Relaxed surfaces of TbY3O6 (Ia-3)

Miller indices refer to the conventional cell with roughly a = 10.6 Å. A slab's termination, or an adsorbate's site, needn't be the most stable one. Unless it was free, the lattice is the bulk crystal's, which may come from another functional.

A (111) slab (96 O, 16 Tb and 48 Y atoms), relaxed in r2SCAN:
160
Lattice="15.0306 0 0 7.5153 13.0169 0 0 0 26.7022" pbc="T T F"
O 5.7 3.254 7.77
O 9.363 3.309 7.77
O 7.484 6.454 7.77
O 7.749 0.042 8.095
O 3.677 6.285 8.095
O 11.12 6.69 8.095
O 15.217 6.583 8.227
O 13.123 9.564 8.227
O 16.752 9.887 8.227
O 17.023 3.473 8.259
O 9.527 9.554 8.259
O 18.542 13.006 8.259
Tb 7.515 4.339 8.501
Y 13.138 7.352 8.586
Y 17.125 7.702 8.586
Y 14.829 10.98 8.586
Y 5.981 1.286 8.678
Y 10.926 4.537 8.678
Y 5.639 7.194 8.678
Y 9.402 1.372 8.818
Y 4.002 4.189 8.818
Tb 15.133 4.419 8.83
Y 9.142 7.456 8.818
Tb 11.291 10.719 8.83
Tb 18.668 10.896 8.83
Y 12.836 0.905 9.09
Y 1.881 1.449 9.09
Y 7.829 10.664 9.09
O 14.717 2.105 9.205
O 20.879 11.693 9.205
O 9.495 12.236 9.205
O 13.031 5.106 9.436
O 19.124 8.732 9.436
O 12.938 12.196 9.436
O 3.995 1.885 9.614
O 11.401 2.517 9.614
O 7.15 8.615 9.614
O 7.47 2.342 9.826
O 9.267 5.299 9.826
O 5.808 5.376 9.826
O 16.759 7.59 10.757
O 13.224 7.726 10.757
O 15.109 10.719 10.757
O 15.364 4.415 11.008
O 11.172 10.521 11.008
O 18.556 11.098 11.008
O 9.561 0.812 11.151
O 3.438 4.331 11.151
O 9.547 7.874 11.151
O 13.066 0.812 11.28
O 1.685 1.296 11.28
O 7.795 10.909 11.28
Y 14.74 2.321 11.639
Y 13.381 5.558 11.606
Y 18.558 8.809 11.606
Y 20.682 11.605 11.639
Y 13.153 11.667 11.606
Y 9.67 12.108 11.639
Tb 3.79 2.211 11.83
Tb 11.221 2.176 11.83
Tb 7.535 8.629 11.83
Tb 15.031 8.678 11.814
Y 7.783 2.055 11.988
Y 5.403 5.25 11.988
Y 9.36 5.713 11.988
Y 16.95 5.7 12.005
Y 11.491 8.504 12.005
Y 16.65 11.83 12.005
O 5.804 3.059 12.367
O 9.479 3.497 12.367
O 7.263 6.461 12.367
O 13 3.524 12.502
O 20.51 9.496 12.502
O 11.582 13.014 12.502
O 11.504 6.268 12.586
O 18.881 6.828 12.586
O 14.707 12.937 12.586
O 14.955 6.641 12.878
O 16.833 9.631 12.878
O 13.304 9.762 12.878
O 15.106 2.037 13.824
O 9.242 11.933 13.824
O 20.744 12.063 13.824
O 11.18 1.85 14.116
O 3.527 2.409 14.116
O 7.838 8.758 14.116
O 17.061 5.154 14.2
O 10.964 8.681 14.2
O 17.067 12.198 14.2
O 7.768 2.217 14.335
O 5.551 5.181 14.335
O 9.226 5.619 14.335
Y 3.539 0.173 14.697
Y 5.671 2.965 14.714
Y 13.111 2.978 14.697
Y 9.627 3.428 14.714
Y 7.248 6.623 14.714
Y 5.896 9.865 14.697
Tb 0 0 14.888
Tb 7.495 0.048 14.872
Tb 3.81 6.501 14.872
Tb 11.241 6.467 14.872
Y 16.68 3.12 15.097
Y 15.321 6.357 15.063
Y 12.876 9.587 15.063
Y 9.392 10.028 15.097
Y 16.895 10.09 15.063
Y 19.019 12.886 15.097
O 13.345 7.382 15.422
O 16.996 7.866 15.422
O 14.751 10.785 15.422
O 5.484 0.804 15.551
O 11.592 4.347 15.551
O 5.47 7.866 15.551
O 14.697 4.263 15.694
O 19.021 10.597 15.694
O 11.374 11.174 15.694
O 1.807 0.952 15.945
O 13.303 1.088 15.945
O 7.437 10.976 15.945
O 9.222 3.302 16.876
O 5.763 3.379 16.876
O 7.56 6.336 16.876
O 7.881 0.063 17.088
O 3.629 6.161 17.088
O 11.036 6.793 17.088
O 17.03 3.571 17.266
O 9.608 9.499 17.266
O 18.453 12.963 17.266
O 15.344 6.573 17.498
O 13.051 9.459 17.498
O 16.697 10.002 17.498
Y 13.149 7.229 17.612
Y 17.226 7.773 17.612
Y 14.717 11.031 17.612
Y 5.889 1.222 17.884
Tb 14.928 4.259 17.872
Y 11.028 4.489 17.884
Y 5.629 7.306 17.884
Tb 18.909 10.799 17.872
Tb 11.255 10.976 17.872
Y 9.392 1.484 18.025
Y 4.104 4.141 18.025
Y 9.05 7.392 18.025
Y 12.936 0.976 18.116
Y 1.893 1.326 18.116
Y 7.717 10.715 18.116
Tb 7.515 4.339 18.201
O 13.038 5.205 18.443
O 19.035 8.689 18.443
O 13.019 12.14 18.443
O 14.844 2.095 18.475
O 20.825 11.808 18.475
O 9.423 12.131 18.475
O 3.911 1.988 18.608
O 11.354 2.393 18.608
O 7.281 8.636 18.608
O 7.547 2.224 18.932
O 5.668 5.369 18.932
O 9.331 5.424 18.932
